Relaxed point defects in MgB9N (R-3m)

Each is one defect in a periodic cell, named by the atoms that it adds and removes. Nearby atoms may have rearranged, and its site needn't be the most stable one. Unless it was free, the lattice is the bulk crystal's, which may come from another functional.

One interstitial Cl atom (B72ClMg8N8, charge +2, atomic moments summing to 0.7 μB), loosely relaxed in r2SCAN:
89
Lattice="-5.4778 -3.1626 6.6623 0 6.3252 6.6623 -5.4778 3.1626 -6.6623" pbc="T T T"
B -6.366 2.634 -5.358
B -5.479 4.169 -5.351
B -7.348 2.074 -4.101
B -5.511 5.337 -4.092
Mg -6.025 3.405 -2.563
N -5.468 3.168 -0.603
B -5.474 1.687 -0.313
B -6.757 3.908 -0.294
B -4.185 3.909 -0.282
B -5.529 7.782 0.207
B -9.513 0.833 0.264
B -6.944 0.839 0.296
B -4.025 0.849 0.328
B -1.461 0.836 0.305
B -8.225 3.061 0.275
B -6.764 5.583 0.311
B -4.196 5.589 0.323
B -2.723 3.072 0.422
N -8.23 1.573 0.585
N -5.489 6.324 0.613
N -2.736 1.578 0.671
B -4.641 8.895 1.148
B -6.366 -0.514 1.324
B -4.595 -0.505 1.342
B -9.108 4.235 1.342
B -8.223 5.768 1.343
B -5.494 1.023 1.36
B -7.339 4.239 1.353
B -3.629 4.245 1.388
B -1.849 4.268 1.408
B -2.751 5.771 1.357
B -3.563 8.222 2.182
Mg -8.155 2.177 2.543
B -3.615 -1.072 2.58
B -5.494 2.163 2.614
B -10.086 3.657 2.605
B -6.342 3.687 2.624
B -4.618 3.674 2.618
B -0.871 3.691 2.619
B -8.223 6.913 2.583
Mg -2.886 1.596 2.715
Mg -5.472 6.367 2.699
B -2.79 6.83 2.668
Cl -9.23 0.171 3.321
Mg -5.521 0.017 3.947
Mg -2.736 4.618 3.93
Mg -8.157 4.878 3.929
B -2.763 -0.573 4.022
B -0.865 2.655 4.04
B -7.346 7.418 4.029
B -10.085 2.695 4.073
B -6.342 2.655 4.084
B -4.616 2.669 4.06
B -5.483 4.174 4.066
B -3.498 7.235 4.137
B -8.079 -0.713 4.464
B -2.743 0.566 5.291
B -9.089 2.082 5.334
B -7.318 2.083 5.341
B -3.625 2.096 5.301
B -1.854 2.097 5.303
B -5.485 5.305 5.303
B -6.358 6.847 5.285
B -4.592 6.835 5.32
B -8.124 0.556 5.498
N -5.474 0.008 6.032
N -8.219 4.737 5.974
N -2.759 4.739 5.998
B -9.517 5.474 6.223
B -5.484 -1.479 6.322
B -4.194 0.742 6.334
B -8.213 3.262 6.34
B -2.742 3.263 6.338
B -6.942 5.49 6.316
B -4.026 5.485 6.339
B -1.484 5.486 6.297
B -6.717 0.771 6.438
B -6.751 2.445 7.01
B -4.197 2.423 6.969
B -5.48 4.645 6.968
N -5.467 3.176 7.309
B -7.257 5.062 9.169
Mg -5.371 3.095 9.377
B -7.261 4.246 10.637
B -5.502 1.016 10.69
B -3.614 4.253 10.689
B -5.513 2.151 11.9
B -6.364 3.684 11.949
B -4.603 3.683 11.919

One interstitial Cl atom (B72ClMg8N8, charge +4, atomic moments summing to 0.7 μB), loosely relaxed in r2SCAN:
89
Lattice="-5.4778 -3.1626 6.6623 0 6.3252 6.6623 -5.4778 3.1626 -6.6623" pbc="T T T"
B -6.393 2.659 -5.275
B -4.603 2.678 -5.259
B -5.513 4.187 -5.321
B -3.63 2.094 -4.051
B -7.376 2.089 -4.048
B -5.546 5.222 -3.992
Mg -5.499 2.96 -2.711
B -6.225 5.609 -2.502
B -5.346 7.147 -2.131
N -5.519 3.161 -0.643
B -5.5 1.685 -0.32
B -6.78 3.905 -0.313
B -4.245 3.905 -0.348
B -2.816 3.022 0.221
B -6.957 0.844 0.304
B -4.049 0.839 0.311
B -1.482 0.841 0.321
B -9.507 0.866 0.334
B -8.241 3.061 0.297
B -6.788 5.597 0.34
B -4.219 5.577 0.314
B -5.496 7.794 0.423
N -8.226 1.598 0.629
N -2.766 1.578 0.598
N -5.493 6.317 0.672
B -1.922 4.166 1.155
B -6.389 -0.507 1.345
B -5.504 1.028 1.346
B -9.145 4.24 1.314
B -3.649 4.218 1.315
B -2.758 5.756 1.318
B -4.616 -0.505 1.356
B -7.36 4.24 1.352
B -8.254 5.772 1.369
B -9.991 3.434 2.487
B -7.358 -1.088 2.609
B -3.622 -1.055 2.624
B -5.499 2.169 2.588
B -6.374 3.672 2.584
B -4.631 3.66 2.566
B -8.258 6.906 2.619
B -2.777 6.901 2.583
Mg -8.059 1.478 2.695
Mg -2.788 1.573 2.699
Mg -5.648 6.322 2.72
Cl -0.993 4.853 3.322
Mg -5.419 0.128 3.927
Mg -8.219 4.768 3.949
B -8.246 -0.573 4.037
B -9.996 2.65 3.973
B -6.368 2.67 4.033
B -4.62 2.679 4.026
B -5.523 4.173 4.024
B -3.627 7.391 4.038
B -2.763 -0.569 4.065
Mg -3.304 4.975 4.095
B -7.376 7.41 4.057
B -8.267 0.562 5.244
B -2.762 0.568 5.295
B -9.117 2.104 5.304
B -7.355 2.104 5.259
B -3.641 2.108 5.277
B -1.871 2.114 5.332
B -5.503 5.307 5.292
B -6.386 6.843 5.302
B -4.613 6.841 5.302
B -10.894 5.308 5.492
N -5.496 -0.009 5.976
N -8.231 4.748 6.048
N -2.755 4.75 6.074
B -6.773 0.731 6.225
B -5.489 -1.483 6.333
B -4.224 0.751 6.306
B -8.237 3.268 6.327
B -6.951 5.49 6.336
B -2.753 3.278 6.36
B -9.457 5.514 6.427
B -4.039 5.494 6.368
B -1.477 5.489 6.384
B -6.786 2.426 6.925
B -4.233 2.424 6.949
B -5.509 4.647 6.942
N -5.507 3.162 7.234
B -6.285 0.284 8.779
Mg -5.425 3.752 9.215
B -3.624 4.241 10.743
B -7.358 4.255 10.724
B -6.375 3.666 11.99
B -4.597 3.669 11.995

One interstitial Fe atom (B72FeMg8N8, charge +2, atomic moments summing to 3.6 μB), loosely relaxed in r2SCAN:
89
Lattice="-5.4778 -3.1626 6.6623 0 6.3252 6.6623 -5.4778 3.1626 -6.6623" pbc="T T T"
B -6.375 2.644 -5.313
B -4.603 2.643 -5.315
B -5.49 4.18 -5.315
B -7.362 2.074 -4.061
B -3.617 2.071 -4.061
B -5.492 5.318 -4.063
Mg -5.486 3.156 -2.941
N -5.48 3.158 -0.875
B -5.477 1.636 -0.446
B -6.797 3.922 -0.448
B -4.17 3.914 -0.444
B -9.512 0.832 0.318
B -6.959 0.824 0.311
B -4.017 0.821 0.302
B -1.464 0.828 0.315
B -8.242 3.048 0.313
B -2.736 3.039 0.296
B -6.774 5.596 0.304
B -4.213 5.595 0.297
B -5.492 7.804 0.316
N -2.75 1.57 0.645
N -5.492 6.319 0.647
N -8.226 1.575 0.658
Fe -5.539 3.133 1.065
B -4.592 -0.525 1.347
B -8.23 5.775 1.347
B -6.377 -0.519 1.356
B -5.474 0.986 1.389
B -9.117 4.225 1.357
B -3.641 4.221 1.351
B -1.873 4.211 1.351
B -7.365 4.257 1.399
B -2.767 5.758 1.351
B -7.358 -1.094 2.597
B -3.619 -1.086 2.602
B -10.105 3.661 2.597
B -0.89 3.652 2.602
B -8.231 6.898 2.599
B -2.758 6.89 2.599
Mg -2.711 1.533 2.747
B -5.463 2.064 2.748
B -4.57 3.685 2.745
Mg -5.505 6.37 2.749
Mg -8.268 1.55 2.762
B -6.426 3.726 2.753
Mg -5.479 -0.129 3.95
Mg -8.329 4.807 3.949
B -8.22 -0.591 4.044
B -10.097 2.662 4.042
B -0.883 2.658 4.049
Mg -2.638 4.8 3.95
B -7.364 7.392 4.048
B -3.616 7.391 4.047
B -2.756 -0.588 4.051
B -4.612 2.636 4.124
B -6.344 2.66 4.135
B -5.498 4.167 4.13
B -8.19 0.551 5.287
B -2.781 0.551 5.297
B -9.094 2.116 5.287
B -7.334 2.089 5.335
B -3.642 2.087 5.34
B -1.886 2.112 5.29
B -5.489 5.285 5.341
B -6.388 6.799 5.295
B -4.59 6.794 5.288
N -5.487 -0.007 6.022
N -8.226 4.736 6.022
N -2.75 4.736 6.013
B -5.485 -1.491 6.344
B -6.762 0.737 6.345
B -8.221 3.261 6.345
B -2.757 3.262 6.343
B -9.51 5.48 6.345
B -4.03 5.466 6.343
B -1.468 5.476 6.346
B -4.216 0.737 6.352
B -6.947 5.466 6.351
B -6.776 2.412 6.999
B -4.209 2.416 6.996
B -5.489 4.633 6.997
N -5.495 3.152 7.335
Mg -5.484 3.156 9.414
B -5.492 1.002 10.71
B -7.354 4.228 10.707
B -3.625 4.232 10.711
B -5.489 2.131 11.97
B -6.373 3.666 11.97
B -4.603 3.665 11.969

One interstitial Fe atom (B72FeMg8N8, charge +4, atomic moments summing to 3.6 μB), loosely relaxed in r2SCAN:
89
Lattice="-5.4778 -3.1626 6.6623 0 6.3252 6.6623 -5.4778 3.1626 -6.6623" pbc="T T T"
B -6.374 2.644 -5.316
B -4.604 2.644 -5.316
B -5.489 4.178 -5.315
B -7.359 2.075 -4.067
B -3.625 2.079 -4.059
B -5.489 5.308 -4.06
Mg -5.494 3.151 -2.93
N -5.489 3.154 -0.786
B -6.81 3.922 -0.451
B -5.484 1.627 -0.448
B -4.17 3.916 -0.447
B -9.516 0.83 0.31
B -6.978 0.823 0.294
B -3.998 0.821 0.291
B -1.462 0.826 0.31
B -8.253 3.031 0.293
B -2.729 3.031 0.294
B -6.764 5.613 0.291
B -4.216 5.607 0.295
B -5.493 7.806 0.309
N -8.232 1.571 0.64
N -2.744 1.571 0.636
N -5.488 6.323 0.636
Fe -5.503 3.15 1.066
B -6.386 -0.502 1.356
B -4.589 -0.501 1.356
B -5.486 1.02 1.356
B -9.105 4.207 1.357
B -7.338 4.225 1.355
B -3.644 4.22 1.363
B -1.871 4.204 1.357
B -8.205 5.763 1.356
B -2.771 5.765 1.357
B -7.366 -1.081 2.595
B -3.615 -1.083 2.599
B -10.096 3.647 2.595
B -0.886 3.644 2.6
B -8.221 6.897 2.598
B -2.763 6.897 2.599
Mg -8.34 1.507 2.733
Mg -2.638 1.506 2.726
B -4.551 3.696 2.748
Mg -5.49 6.448 2.727
B -5.496 2.065 2.756
B -6.437 3.692 2.759
B -8.222 -0.587 4.046
B -2.753 -0.59 4.044
Mg -5.488 -0.229 3.979
B -10.096 2.658 4.045
B -0.877 2.656 4.049
Mg -2.571 4.84 3.977
Mg -8.422 4.851 3.981
B -7.363 7.397 4.044
B -3.615 7.398 4.049
B -6.373 2.644 4.126
B -4.612 2.645 4.121
B -5.492 4.17 4.121
B -8.189 0.543 5.29
B -2.791 0.546 5.285
B -9.1 2.121 5.291
B -7.342 2.085 5.345
B -3.639 2.091 5.341
B -1.883 2.12 5.285
B -5.486 5.289 5.341
B -6.399 6.795 5.286
B -4.581 6.794 5.285
N -5.489 -0.007 6.044
N -8.227 4.735 6.043
N -2.747 4.737 6.029
B -5.486 -1.493 6.345
B -6.757 0.735 6.35
B -4.222 0.732 6.349
B -8.218 3.266 6.35
B -2.757 3.268 6.347
B -9.513 5.481 6.345
B -6.953 5.463 6.349
B -4.025 5.464 6.346
B -1.466 5.477 6.349
B -6.774 2.414 7.01
B -4.203 2.417 7.007
B -5.486 4.637 7.007
N -5.485 3.157 7.335
Mg -5.49 3.155 9.421
B -5.488 1 10.705
B -7.353 4.233 10.703
B -3.623 4.232 10.707
B -5.488 2.131 11.964
B -6.374 3.667 11.964
B -4.602 3.667 11.964

One interstitial Fe atom (B72FeMg8N8, charge -2, atomic moments summing to 1.4 μB), relaxed in r2SCAN:
89
Lattice="-5.4778 -3.1626 6.6623 0 6.3252 6.6623 -5.4778 3.1626 -6.6623" pbc="T T T"
B -6.366 2.649 -5.314
B -4.599 2.647 -5.324
B -5.484 4.181 -5.325
B -3.607 2.101 -4.069
B -5.461 5.312 -4.07
B -7.339 2.087 -4.045
Mg -5.344 3.239 -2.795
N -5.442 3.183 -0.701
B -4.16 3.921 -0.354
B -5.459 1.676 -0.341
B -6.755 3.921 -0.341
B -9.534 0.82 0.291
B -6.94 0.846 0.348
B -4.002 0.805 0.302
B -1.452 0.837 0.311
B -8.216 3.053 0.348
B -2.735 3.063 0.304
B -6.78 5.617 0.302
B -4.192 5.584 0.304
B -5.477 7.81 0.312
N -8.271 1.549 0.627
N -2.734 1.575 0.645
N -5.479 6.331 0.646
B -4.559 -0.574 1.323
B -3.635 4.225 1.338
B -1.865 4.229 1.339
B -8.253 5.826 1.323
B -2.748 5.759 1.338
B -6.341 -0.556 1.357
Fe -6.25 2.716 1.372
B -9.128 4.274 1.358
B -5.372 0.928 1.458
B -7.358 4.37 1.457
B -4.696 3.614 2.532
B -7.343 -1.115 2.599
B -3.598 -1.095 2.59
B -10.114 3.685 2.598
B -0.901 3.681 2.612
B -8.226 6.919 2.588
B -2.739 6.866 2.61
Mg -8.289 1.538 2.765
Mg -2.818 1.517 2.755
B -5.217 1.896 2.8
B -6.445 4.019 2.803
Mg -5.573 6.285 2.755
Mg -5.452 -0.123 3.915
Mg -2.758 4.732 3.865
Mg -8.31 4.828 3.916
B -8.232 -0.57 4.028
B -10.085 2.641 4.026
B -0.88 2.649 4.035
B -6.343 2.661 3.987
B -3.622 7.399 4.035
B -2.745 -0.582 4.059
B -4.573 2.706 4.103
B -5.418 4.169 4.105
B -7.353 7.399 4.058
B -8.198 0.564 5.284
B -2.741 0.555 5.317
B -9.086 2.101 5.283
B -7.311 2.102 5.281
B -3.612 2.108 5.326
B -1.855 2.091 5.304
B -5.458 5.302 5.326
B -6.365 6.835 5.316
B -4.593 6.833 5.304
N -5.47 -0.002 6.008
N -8.213 4.749 6.008
N -2.733 4.746 5.963
B -5.487 -1.491 6.33
B -6.762 0.741 6.328
B -4.188 0.751 6.349
B -8.217 3.259 6.328
B -2.737 3.273 6.321
B -9.511 5.48 6.331
B -6.921 5.484 6.349
B -4.012 5.478 6.32
B -1.458 5.482 6.329
B -6.771 2.416 6.956
B -4.198 2.434 6.967
B -5.47 4.633 6.966
N -5.489 3.155 7.291
Mg -5.684 3.042 9.365
B -5.519 1.009 10.704
B -7.361 4.201 10.703
B -3.623 4.232 10.691
B -4.61 3.661 11.946
B -5.487 2.131 11.961
B -6.374 3.667 11.96

One interstitial Fe atom (B72FeMg8N8, charge -1, atomic moments summing to 1 μB), relaxed in r2SCAN:
89
Lattice="-5.4778 -3.1626 6.6623 0 6.3252 6.6623 -5.4778 3.1626 -6.6623" pbc="T T T"
B -6.373 2.645 -5.32
B -4.603 2.645 -5.319
B -5.489 4.179 -5.319
B -7.352 2.08 -4.058
B -3.608 2.076 -4.069
B -5.484 5.323 -4.07
Mg -5.484 3.158 -2.796
N -5.439 3.184 -0.713
B -5.456 1.676 -0.354
B -6.753 3.923 -0.354
B -4.159 3.921 -0.362
B -9.531 0.821 0.303
B -4.004 0.804 0.301
B -1.458 0.835 0.311
B -6.939 0.851 0.348
B -8.211 3.051 0.348
B -2.74 3.061 0.306
B -6.781 5.617 0.301
B -4.196 5.581 0.305
B -5.483 7.806 0.312
N -8.269 1.55 0.643
N -2.737 1.574 0.642
N -5.481 6.329 0.642
B -4.563 -0.573 1.322
Fe -6.22 2.733 1.328
B -3.64 4.222 1.334
B -1.866 4.229 1.346
B -8.253 5.822 1.322
B -2.749 5.757 1.345
B -6.342 -0.553 1.352
B -9.126 4.271 1.353
B -5.378 0.927 1.457
B -7.362 4.365 1.456
B -4.707 3.608 2.52
B -7.341 -1.112 2.591
B -3.606 -1.096 2.591
B -10.111 3.685 2.59
B -0.897 3.657 2.608
B -8.23 6.913 2.589
B -2.758 6.881 2.606
Mg -2.855 1.505 2.742
Mg -5.601 6.259 2.741
Mg -8.197 1.592 2.774
B -5.239 1.902 2.795
B -6.45 3.996 2.798
Mg -5.432 -0.093 3.933
Mg -2.857 4.674 3.868
Mg -8.273 4.83 3.933
B -8.21 -0.581 4.036
B -10.084 2.667 4.034
B -6.337 2.665 4.012
B -0.88 2.652 4.045
B -3.619 7.397 4.044
B -2.748 -0.581 4.054
B -4.576 2.701 4.098
B -5.423 4.169 4.1
B -7.353 7.396 4.053
B -8.194 0.567 5.286
B -2.741 0.554 5.312
B -9.082 2.104 5.285
B -7.306 2.105 5.295
B -3.613 2.105 5.321
B -1.857 2.092 5.305
B -5.46 5.303 5.322
B -6.366 6.834 5.312
B -4.593 6.832 5.306
N -5.469 -0.001 6.016
N -8.212 4.75 6.017
N -2.735 4.745 5.956
B -5.482 -1.489 6.335
B -6.758 0.744 6.335
B -4.187 0.749 6.349
B -8.213 3.261 6.335
B -2.739 3.273 6.32
B -9.506 5.482 6.335
B -6.921 5.486 6.348
B -4.012 5.477 6.319
B -1.46 5.481 6.321
B -6.769 2.417 6.969
B -4.199 2.432 6.963
B -5.471 4.633 6.962
N -5.486 3.156 7.296
Mg -5.52 3.136 9.37
B -5.491 1 10.709
B -7.356 4.23 10.707
B -3.618 4.235 10.702
B -5.483 2.133 11.962
B -6.369 3.67 11.961
B -4.604 3.665 11.956

One interstitial Fe atom (B72FeMg8N8, charge +1, atomic moments summing to 2.8 μB), loosely relaxed in r2SCAN:
89
Lattice="-5.4778 -3.1626 6.6623 0 6.3252 6.6623 -5.4778 3.1626 -6.6623" pbc="T T T"
B -6.361 2.653 -5.297
B -4.591 2.651 -5.292
B -5.478 4.189 -5.292
B -7.347 2.084 -4.044
B -3.61 2.07 -4.035
B -5.491 5.328 -4.037
Mg -5.563 3.115 -2.716
N -5.478 3.162 -0.635
B -5.443 1.664 -0.308
B -6.759 3.942 -0.308
B -4.188 3.907 -0.313
B -9.515 0.832 0.334
B -6.932 0.796 0.307
B -3.981 0.81 0.311
B -1.447 0.841 0.329
B -8.255 3.087 0.307
B -2.744 3.062 0.327
B -6.767 5.636 0.312
B -4.198 5.582 0.327
B -5.473 7.815 0.328
N -8.22 1.579 0.624
N -2.727 1.576 0.657
N -5.477 6.339 0.657
B -4.554 -0.588 1.346
B -8.265 5.841 1.345
B -6.343 -0.553 1.367
B -5.344 0.908 1.42
B -3.634 4.228 1.36
B -1.864 4.232 1.353
B -9.128 4.273 1.367
B -7.365 4.409 1.422
B -2.745 5.76 1.353
Fe -6.633 2.497 1.652
B -7.345 -1.108 2.612
B -3.602 -1.089 2.629
B -4.649 3.643 2.585
B -10.111 3.682 2.612
B -0.89 3.668 2.614
B -8.223 6.916 2.627
B -2.747 6.884 2.612
Mg -2.738 1.535 2.742
Mg -5.518 6.349 2.741
Mg -8.56 1.383 2.839
B -5.203 1.945 2.761
B -6.396 4.011 2.764
Mg -2.768 4.729 3.9
Mg -5.494 -0.119 3.959
B -6.384 2.64 3.97
Mg -8.329 4.792 3.959
B -8.22 -0.606 4.077
B -2.734 -0.571 4.077
B -10.112 2.672 4.075
B -4.589 2.688 4.103
B -0.891 2.677 4.064
B -5.443 4.168 4.106
B -7.34 7.405 4.075
B -3.605 7.377 4.063
B -8.221 0.552 5.313
B -2.737 0.578 5.323
B -9.109 2.091 5.313
B -7.332 2.092 5.286
B -3.62 2.121 5.338
B -1.863 2.116 5.317
B -5.45 5.29 5.338
B -6.345 6.827 5.323
B -4.577 6.816 5.316
N -5.475 0.006 6.028
N -8.21 4.743 6.028
N -2.722 4.754 5.987
B -6.766 0.747 6.341
B -8.215 3.255 6.341
B -2.741 3.287 6.34
B -4.002 5.471 6.34
B -1.446 5.49 6.348
B -5.473 -1.476 6.358
B -4.209 0.766 6.352
B -9.493 5.486 6.357
B -6.919 5.459 6.351
B -6.772 2.416 6.971
B -4.209 2.439 6.983
B -5.471 4.623 6.983
N -5.493 3.154 7.311
Mg -5.517 3.14 9.386
B -5.487 1.014 10.728
B -7.343 4.229 10.726
B -3.604 4.245 10.738
B -5.47 2.146 11.983
B -6.354 3.677 11.983
B -4.589 3.676 11.984

One interstitial Fe atom (B72FeMg8N8, charge +3, atomic moments summing to 2.8 μB), loosely relaxed in r2SCAN:
89
Lattice="-5.4778 -3.1626 6.6623 0 6.3252 6.6623 -5.4778 3.1626 -6.6623" pbc="T T T"
B -6.379 2.643 -5.294
B -4.609 2.642 -5.297
B -5.495 4.177 -5.297
B -7.363 2.075 -4.042
B -3.628 2.075 -4.04
B -5.495 5.309 -4.042
Mg -5.498 3.152 -2.904
N -5.492 3.154 -0.772
B -5.486 1.632 -0.419
B -6.807 3.92 -0.42
B -4.176 3.914 -0.424
B -9.521 0.829 0.333
B -6.976 0.821 0.326
B -4.011 0.816 0.317
B -1.468 0.824 0.333
B -8.255 3.037 0.326
B -2.733 3.031 0.315
B -6.777 5.607 0.319
B -4.22 5.606 0.317
B -5.498 7.805 0.333
N -8.236 1.571 0.67
N -2.752 1.569 0.66
N -5.496 6.32 0.661
Fe -5.504 3.151 1.108
B -6.388 -0.51 1.376
B -4.592 -0.516 1.367
B -5.478 1.005 1.401
B -9.115 4.213 1.376
B -7.35 4.244 1.405
B -3.648 4.218 1.379
B -1.876 4.203 1.371
B -8.223 5.772 1.367
B -2.777 5.763 1.372
B -7.368 -1.088 2.618
B -3.62 -1.084 2.62
B -0.894 3.644 2.621
B -10.105 3.652 2.618
B -8.228 6.897 2.618
B -2.769 6.893 2.62
Mg -8.311 1.527 2.767
Mg -2.686 1.515 2.758
B -5.479 2.049 2.767
B -6.446 3.72 2.768
B -4.56 3.692 2.769
Mg -5.509 6.404 2.759
Mg -5.487 -0.184 3.983
Mg -8.381 4.828 3.983
Mg -2.596 4.826 3.986
B -8.229 -0.591 4.066
B -2.759 -0.59 4.07
B -4.619 2.631 4.134
B -10.104 2.656 4.065
B -6.36 2.655 4.142
B -0.886 2.652 4.069
B -5.509 4.17 4.137
B -7.369 7.394 4.068
B -3.624 7.394 4.069
B -8.195 0.544 5.309
B -2.789 0.545 5.316
B -9.104 2.118 5.31
B -1.889 2.113 5.309
B -6.4 6.799 5.315
B -4.593 6.795 5.308
B -7.344 2.085 5.355
B -3.648 2.085 5.359
B -5.496 5.285 5.359
N -5.493 -0.008 6.047
N -8.231 4.735 6.047
N -2.755 4.735 6.037
B -5.492 -1.493 6.363
B -6.763 0.735 6.363
B -4.224 0.732 6.371
B -8.223 3.264 6.363
B -2.764 3.263 6.361
B -9.517 5.478 6.363
B -6.956 5.465 6.371
B -4.034 5.463 6.36
B -1.474 5.475 6.367
B -6.781 2.411 7.024
B -4.214 2.413 7.02
B -5.496 4.634 7.021
N -5.495 3.154 7.359
Mg -5.488 3.156 9.437
B -5.496 0.998 10.728
B -7.361 4.229 10.726
B -3.629 4.23 10.728
B -5.495 2.13 11.987
B -6.38 3.664 11.987
B -4.61 3.664 11.984
